Relaxed structures: Sr2CdI6

Hydrostatic pressure was applied to Sr2CdI6. The atoms and the lattice relaxed at each pressure.

Sr2CdI6 (P-31m), relaxed in LDA (SIESTA):
{"group": "P-31m", "cell": {"a": 7.745, "c": 6.824}, "sites": [["Cd", "1a", 0, 0, 0], ["I", "6k", 0, 0.3103, 0.2608], ["Sr", "2c", "1/3", "2/3", 0]]}

Sr2CdI6 (P-31m), at 1.5 GPa, relaxed in HSE06+D3 (VASP):
{"group": "P-31m", "cell": {"a": 7.81, "c": 6.763}, "sites": [["Cd", "1a", 0, 0, 0], ["I", "6k", 0, 0.3113, 0.2627], ["Sr", "2c", "1/3", "2/3", 0]]}

Sr2CdI6 (P-31m), at 1.5 GPa, relaxed in rVV10 (our DFT code):
{"group": "P-31m", "cell": {"a": 7.771, "c": 6.76}, "sites": [["Cd", "1a", 0, 0, 0], ["I", "6k", 0, 0.315, 0.2715], ["Sr", "2c", "1/3", "2/3", 0]]}

Sr2CdI6 (P-31m), at 1.5 GPa, relaxed in r2SCAN+D3(BJ) (our DFT code):
{"group": "P-31m", "cell": {"a": 7.758, "c": 6.783}, "sites": [["Cd", "1a", 0, 0, 0], ["I", "6k", 0, 0.3118, 0.2648], ["Sr", "2c", "1/3", "2/3", 0]]}

Sr2CdI6 (P-31m), at 1.5 GPa, relaxed in LDA (SIESTA):
{"group": "P-31m", "cell": {"a": 7.573, "c": 6.639}, "sites": [["Cd", "1a", 0, 0, 0], ["I", "6k", 0, 0.3126, 0.2711], ["Sr", "2c", "1/3", "2/3", 0]]}

Sr2CdI6 (P-31m), at 3 GPa, relaxed in HSE06+D3 (VASP):
{"group": "P-31m", "cell": {"a": 7.655, "c": 6.619}, "sites": [["Cd", "1a", 0, 0, 0], ["I", "6k", 0, 0.3129, 0.2707], ["Sr", "2c", "1/3", "2/3", 0]]}

Sr2CdI6 (P-31m), at 3 GPa, relaxed in rVV10 (our DFT code):
{"group": "P-31m", "cell": {"a": 7.614, "c": 6.677}, "sites": [["Cd", "1a", 0, 0, 0], ["I", "6k", 0, 0.3166, 0.2774], ["Sr", "2c", "1/3", "2/3", 0]]}

Sr2CdI6 (P-31m), at 3 GPa, relaxed in r2SCAN+D3(BJ) (our DFT code):
{"group": "P-31m", "cell": {"a": 7.606, "c": 6.665}, "sites": [["Cd", "1a", 0, 0, 0], ["I", "6k", 0, 0.3134, 0.2717], ["Sr", "2c", "1/3", "2/3", 0]]}

Sr2CdI6 (P-31m), at 3 GPa, relaxed in LDA (SIESTA):
{"group": "P-31m", "cell": {"a": 7.426, "c": 6.561}, "sites": [["Cd", "1a", 0, 0, 0], ["I", "6k", 0, 0.3145, 0.2773], ["Sr", "2c", "1/3", "2/3", 0]]}

Sr2CdI6 (P-31m), at 4.5 GPa, relaxed in HSE06+D3 (VASP):
{"group": "P-31m", "cell": {"a": 7.514, "c": 6.546}, "sites": [["Cd", "1a", 0, 0, 0], ["I", "6k", 0, 0.3142, 0.2762], ["Sr", "2c", "1/3", "2/3", 0]]}

Sr2CdI6 (P-31m), at 4.5 GPa, relaxed in rVV10 (our DFT code):
{"group": "P-31m", "cell": {"a": 7.475, "c": 6.635}, "sites": [["Cd", "1a", 0, 0, 0], ["I", "6k", 0, 0.3179, 0.2816], ["Sr", "2c", "1/3", "2/3", 0]]}

Sr2CdI6 (P-31m), at 4.5 GPa, relaxed in r2SCAN+D3(BJ) (our DFT code):
{"group": "P-31m", "cell": {"a": 7.472, "c": 6.602}, "sites": [["Cd", "1a", 0, 0, 0], ["I", "6k", 0, 0.3148, 0.2766], ["Sr", "2c", "1/3", "2/3", 0]]}

Sr2CdI6 (P-31m), at 4.5 GPa, relaxed in LDA (SIESTA):
{"group": "P-31m", "cell": {"a": 7.294, "c": 6.524}, "sites": [["Cd", "1a", 0, 0, 0], ["I", "6k", 0, 0.3161, 0.2818], ["Sr", "2c", "1/3", "2/3", 0]]}
